Relaxed structures from a DFT study of SiO adsorbed on Si-terminated tetragonal MoSi2(112) precovered with 14.5 O per nm²

They can include metastable forms and reference structures, such as a clean host or a free molecule. Learned potentials proposed many of the starting structures, and made any amorphous part.

A slab (Mo24O19Si61), relaxed in rev-vdW-DF2 with the first 48 atoms held:
104
Lattice="12.8556 0 0 -3.222 9.6417 0 0 0 25" pbc="T T F"
Si 3.178 3.18 6
Si 9.606 3.18 6
Si -0.039 6.394 6
Si 6.389 6.394 6
Si 3.172 9.608 6
Si 9.6 9.608 6
Si 5.609 2.397 6.673
Si 12.036 2.397 6.673
Si 2.392 5.611 6.673
Si 8.82 5.611 6.673
Si -0.825 8.825 6.673
Si 5.603 8.825 6.673
Mo 1.581 1.583 7.321
Mo 8.009 1.583 7.321
Mo 4.793 4.797 7.321
Mo 11.22 4.797 7.321
Mo 1.576 8.011 7.321
Mo 8.004 8.011 7.321
Si 3.982 0.769 7.968
Si 10.41 0.769 7.968
Si 0.765 3.983 7.968
Si 7.193 3.983 7.968
Si 3.977 7.197 7.968
Si 10.404 7.197 7.968
Si 3.196 3.199 8.641
Si 9.624 3.199 8.641
Si -0.02 6.413 8.641
Si 6.407 6.413 8.641
Si 3.191 9.627 8.641
Si 9.619 9.627 8.641
Mo 5.597 2.385 9.289
Mo 12.024 2.385 9.289
Mo 2.38 5.599 9.289
Mo 8.808 5.599 9.289
Mo -0.836 8.813 9.289
Mo 5.591 8.813 9.289
Si 1.57 1.571 9.937
Si 7.997 1.571 9.937
Si 4.781 4.785 9.937
Si 11.209 4.785 9.937
Si 1.564 7.999 9.937
Si 7.992 7.999 9.937
Si 4 0.787 10.609
Si 10.428 0.787 10.609
Si 0.784 4.001 10.609
Si 7.212 4.001 10.609
Si 3.995 7.215 10.609
Si 10.423 7.215 10.609
Mo 3.207 3.186 11.181
Mo 9.59 3.185 11.213
Mo -0.014 6.418 11.169
Mo 6.425 6.394 11.213
Mo 3.149 9.636 11.241
Mo 9.616 9.602 11.273
Si 8.83 5.551 11.908
Si -0.757 8.776 11.904
Si 5.502 8.853 11.91
Si 2.437 5.514 11.995
Si 5.596 2.393 12.137
Si 11.951 2.417 12.093
Si 1.629 1.773 12.487
Si 8.155 7.892 12.501
Si 1.686 7.95 12.512
Si 8.058 1.67 12.627
Si -1.493 4.877 12.559
Si 4.907 4.898 12.603
Mo 10.431 0.697 13.13
Mo -2.353 7.17 13.136
Mo 3.995 7.204 13.109
Mo 0.808 4.022 13.162
Mo 3.956 0.875 13.265
Mo 7.222 4.057 13.287
O 1.037 8.406 14.027
O 7.454 8.387 13.992
Si -2.051 9.4 14.136
O 9.126 6.392 14.488
Si 2.345 5.827 14.572
Si 5.909 7.84 14.569
O 9.296 3.795 14.736
O 0.61 5.658 14.691
O -0.032 0.728 14.762
O 3.902 2.744 14.76
Si 8.271 0.451 14.879
Si 10.049 2.316 15.031
O 2.572 0.231 15.074
Si 5.879 0.671 15.124
Si 0.059 2.4 15.077
Si 2.382 3.414 15.113
Si 5.493 3.36 15.138
Si -0.879 6.403 15.117
Si 9.466 5.241 15.57
Si 0.495 8.761 15.564
O 11.457 2.628 15.835
O 2.808 4.851 15.839
Si 6.786 5.395 15.785
O 6.397 6.987 15.887
O 8.988 1.476 16.013
O 6.067 2.068 15.977
O 1.368 2.566 16.117
O 10.999 5.452 16.098
O -0.211 7.491 16.235
O 5.501 4.527 16.326
O 1.828 9.346 16.266
O 8.21 5.213 16.627

A slab (Mo24O19Si61), relaxed in rev-vdW-DF2 with the first 48 atoms held:
104
Lattice="12.8556 0 0 -3.222 9.6417 0 0 0 25" pbc="T T F"
Si 3.178 3.18 6
Si 9.606 3.18 6
Si -0.039 6.394 6
Si 6.389 6.394 6
Si 3.172 9.608 6
Si 9.6 9.608 6
Si 5.609 2.397 6.673
Si 12.036 2.397 6.673
Si 2.392 5.611 6.673
Si 8.82 5.611 6.673
Si -0.825 8.825 6.673
Si 5.603 8.825 6.673
Mo 1.581 1.583 7.321
Mo 8.009 1.583 7.321
Mo 4.793 4.797 7.321
Mo 11.22 4.797 7.321
Mo 1.576 8.011 7.321
Mo 8.004 8.011 7.321
Si 3.982 0.769 7.968
Si 10.41 0.769 7.968
Si 0.765 3.983 7.968
Si 7.193 3.983 7.968
Si 3.977 7.197 7.968
Si 10.404 7.197 7.968
Si 3.196 3.199 8.641
Si 9.624 3.199 8.641
Si -0.02 6.413 8.641
Si 6.407 6.413 8.641
Si 3.191 9.627 8.641
Si 9.619 9.627 8.641
Mo 5.597 2.385 9.289
Mo 12.024 2.385 9.289
Mo 2.38 5.599 9.289
Mo 8.808 5.599 9.289
Mo -0.836 8.813 9.289
Mo 5.591 8.813 9.289
Si 1.57 1.571 9.937
Si 7.997 1.571 9.937
Si 4.781 4.785 9.937
Si 11.209 4.785 9.937
Si 1.564 7.999 9.937
Si 7.992 7.999 9.937
Si 4 0.787 10.609
Si 10.428 0.787 10.609
Si 0.784 4.001 10.609
Si 7.212 4.001 10.609
Si 3.995 7.215 10.609
Si 10.423 7.215 10.609
Mo 3.169 3.213 11.183
Mo -0.022 6.41 11.194
Mo 9.641 9.594 11.19
Mo 9.614 3.185 11.287
Mo 6.375 6.398 11.272
Mo 3.2 9.626 11.275
Si -0.737 2.25 11.949
Si 5.465 2.529 11.878
Si 2.396 5.517 11.932
Si 8.771 5.63 11.982
Si -0.793 8.776 11.992
Si 5.574 8.76 12.05
Si 8.068 8.063 12.406
Si 8.219 1.522 12.524
Si 1.673 1.699 12.515
Si -1.568 5.012 12.536
Si 1.607 8.093 12.469
Si 4.833 4.853 12.738
Mo 3.946 0.87 13.13
Mo 0.73 3.984 13.139
Mo 10.454 0.691 13.234
Mo 7.293 3.984 13.211
Mo 3.858 7.195 13.223
Mo -2.418 7.278 13.198
Si 10.377 3.235 13.77
Si 6.333 1.357 13.86
Si 2.182 5.718 14.44
Si -1.809 9.429 14.39
O 9.124 4.007 14.599
O 0.485 5.616 14.645
O 1.285 8.751 14.646
O 0.009 0.654 14.721
O 9.156 6.749 14.733
Si 5.584 8.162 14.772
Si -0.076 2.312 14.891
O 6.299 2.748 14.857
Si 4.942 3.76 14.911
O 6.419 9.553 14.881
O 3.688 2.621 15.04
O 11.114 2.466 15.088
Si 2.149 3.365 15.181
Si -0.928 6.41 15.18
O 3.953 8.241 15.377
Si 2.72 9.348 15.463
Si 9.363 5.39 15.57
Si 6.742 5.495 15.552
O 6.355 7.083 15.694
O 2.33 0.081 15.81
O 2.671 4.838 15.797
O 1.005 2.643 16.147
O 10.934 5.364 16.061
Si 0.378 8.766 16.107
O 5.4 4.697 16.173
O -0.159 7.282 16.42
O 8.064 5.258 16.556
O 1.754 9.325 16.864

A slab (Mo24O19Si61), relaxed in rev-vdW-DF2 with the first 48 atoms held:
104
Lattice="12.8556 0 0 -3.222 9.6417 0 0 0 25" pbc="T T F"
Si 3.178 3.18 6
Si 9.606 3.18 6
Si -0.039 6.394 6
Si 6.389 6.394 6
Si 3.172 9.608 6
Si 9.6 9.608 6
Si 5.609 2.397 6.673
Si 12.036 2.397 6.673
Si 2.392 5.611 6.673
Si 8.82 5.611 6.673
Si -0.825 8.825 6.673
Si 5.603 8.825 6.673
Mo 1.581 1.583 7.321
Mo 8.009 1.583 7.321
Mo 4.793 4.797 7.321
Mo 11.22 4.797 7.321
Mo 1.576 8.011 7.321
Mo 8.004 8.011 7.321
Si 3.982 0.769 7.968
Si 10.41 0.769 7.968
Si 0.765 3.983 7.968
Si 7.193 3.983 7.968
Si 3.977 7.197 7.968
Si 10.404 7.197 7.968
Si 3.196 3.199 8.641
Si 9.624 3.199 8.641
Si -0.02 6.413 8.641
Si 6.407 6.413 8.641
Si 3.191 9.627 8.641
Si 9.619 9.627 8.641
Mo 5.597 2.385 9.289
Mo 12.024 2.385 9.289
Mo 2.38 5.599 9.289
Mo 8.808 5.599 9.289
Mo -0.836 8.813 9.289
Mo 5.591 8.813 9.289
Si 1.57 1.571 9.937
Si 7.997 1.571 9.937
Si 4.781 4.785 9.937
Si 11.209 4.785 9.937
Si 1.564 7.999 9.937
Si 7.992 7.999 9.937
Si 4 0.787 10.609
Si 10.428 0.787 10.609
Si 0.784 4.001 10.609
Si 7.212 4.001 10.609
Si 3.995 7.215 10.609
Si 10.423 7.215 10.609
Mo 3.197 3.216 11.159
Mo -0.039 6.427 11.185
Mo 6.383 6.421 11.209
Mo 9.614 9.594 11.191
Mo 3.185 9.603 11.258
Mo 9.628 3.171 11.355
Si -0.738 2.35 11.924
Si 2.377 5.584 11.916
Si 5.554 2.425 12.006
Si 8.752 5.615 11.964
Si -0.876 8.851 12.005
Si 5.653 8.748 12.079
Si 8.144 1.394 12.457
Si 1.731 1.712 12.519
Si -1.53 4.849 12.53
Si 4.824 4.894 12.52
Si 1.537 8.035 12.617
Si 8.078 7.977 12.578
Mo 0.81 4.015 13.081
Mo 10.703 0.698 13.182
Mo 4.049 0.902 13.18
Mo 7.13 4.032 13.207
Mo 3.891 7.207 13.22
Mo 10.44 7.158 13.19
Si 9.543 2.91 13.905
O 7.975 2.107 14.032
O 0.851 8.496 14.191
O -0.216 0.751 14.451
Si 2.305 5.701 14.506
O 0.597 5.629 14.588
Si 5.329 8.751 14.637
Si -0.215 2.428 14.706
O 10.872 2.405 14.819
O 8.896 4.171 14.828
O 3.81 2.672 14.889
Si 9.824 5.539 14.945
Si 6.344 5.798 14.879
Si -2.537 9.025 14.916
O 5.235 7.094 14.996
Si 8.352 7.351 15.025
O 6.694 9.46 15.034
Si 2.235 3.318 15.101
Si 5.452 3.348 15.109
Si 5.757 0.654 15.235
Si -0.776 6.399 15.153
O 3.861 9.249 15.167
O 2.086 0.004 15.604
Si 0.27 8.802 15.734
O 2.689 4.761 15.835
O 0.954 2.594 15.944
O 6.118 2.099 15.959
O 5.64 4.76 16.006
O -1.754 5.292 15.97
O 9.207 8.405 16.028
O -0.1 7.348 16.343
O 1.515 9.59 16.39

A slab (Mo24O18Si60), relaxed in rev-vdW-DF2 with the first 48 atoms held:
102
Lattice="12.8556 0 0 -3.222 9.6417 0 0 0 25" pbc="T T F"
Si 3.178 3.18 6
Si 9.606 3.18 6
Si -0.039 6.394 6
Si 6.389 6.394 6
Si 3.172 9.608 6
Si 9.6 9.608 6
Si 5.609 2.397 6.673
Si 12.036 2.397 6.673
Si 2.392 5.611 6.673
Si 8.82 5.611 6.673
Si -0.825 8.825 6.673
Si 5.603 8.825 6.673
Mo 1.581 1.583 7.321
Mo 8.009 1.583 7.321
Mo 4.793 4.797 7.321
Mo 11.22 4.797 7.321
Mo 1.576 8.011 7.321
Mo 8.004 8.011 7.321
Si 3.982 0.769 7.968
Si 10.41 0.769 7.968
Si 0.765 3.983 7.968
Si 7.193 3.983 7.968
Si 3.977 7.197 7.968
Si 10.404 7.197 7.968
Si 3.196 3.199 8.641
Si 9.624 3.199 8.641
Si -0.02 6.413 8.641
Si 6.407 6.413 8.641
Si 3.191 9.627 8.641
Si 9.619 9.627 8.641
Mo 5.597 2.385 9.289
Mo 12.024 2.385 9.289
Mo 2.38 5.599 9.289
Mo 8.808 5.599 9.289
Mo -0.836 8.813 9.289
Mo 5.591 8.813 9.289
Si 1.57 1.571 9.937
Si 7.997 1.571 9.937
Si 4.781 4.785 9.937
Si 11.209 4.785 9.937
Si 1.564 7.999 9.937
Si 7.992 7.999 9.937
Si 4 0.787 10.609
Si 10.428 0.787 10.609
Si 0.784 4.001 10.609
Si 7.212 4.001 10.609
Si 3.995 7.215 10.609
Si 10.423 7.215 10.609
Mo 3.209 3.221 11.181
Mo 9.611 3.186 11.206
Mo -0.018 6.409 11.188
Mo 3.158 9.639 11.194
Mo 9.598 9.603 11.227
Mo 6.432 6.388 11.265
Si 8.891 5.553 11.89
Si 5.587 2.45 11.977
Si 2.416 5.55 11.992
Si -0.874 8.837 12.031
Si 5.474 8.858 11.952
Si 11.965 2.369 12.073
Si 1.742 1.654 12.469
Si -1.459 4.821 12.527
Si 1.543 8.06 12.472
Si 8.107 1.63 12.559
Si 4.917 4.933 12.675
Si 8.154 7.856 12.669
Mo 10.498 0.566 13.109
Mo 4.068 0.852 13.087
Mo 0.873 3.917 13.145
Mo -2.339 7.096 13.196
Mo 3.86 7.306 13.211
Mo 7.275 3.977 13.282
O 7.289 8.203 14.216
O 8.944 5.967 14.32
O 1.005 8.647 14.331
Si 2.371 5.706 14.53
Si 5.888 7.238 14.469
O -0.014 0.635 14.726
O 5.953 0.969 14.701
Si 10.236 2.215 14.75
O 0.636 5.472 14.72
Si -2.166 9.013 14.668
O 3.928 2.38 14.767
Si 5.647 2.64 14.803
O 9.205 3.491 14.821
Si 2.723 8.928 14.945
Si 0.161 2.309 15.015
Si 2.506 3.259 15.043
Si -0.879 6.189 15.14
Si 9.383 5.004 15.548
O 11.517 2.585 15.72
O 3.009 4.701 15.712
Si 6.745 4.74 15.73
O 6.125 6.277 15.785
O -0.962 9.5 15.76
Si 0.373 8.562 15.931
O 1.445 2.488 16.075
O 10.9 5.273 16.062
O 5.867 3.426 16.279
O -0.177 7.118 16.364
O 1.888 8.882 16.483
O 8.156 4.917 16.625
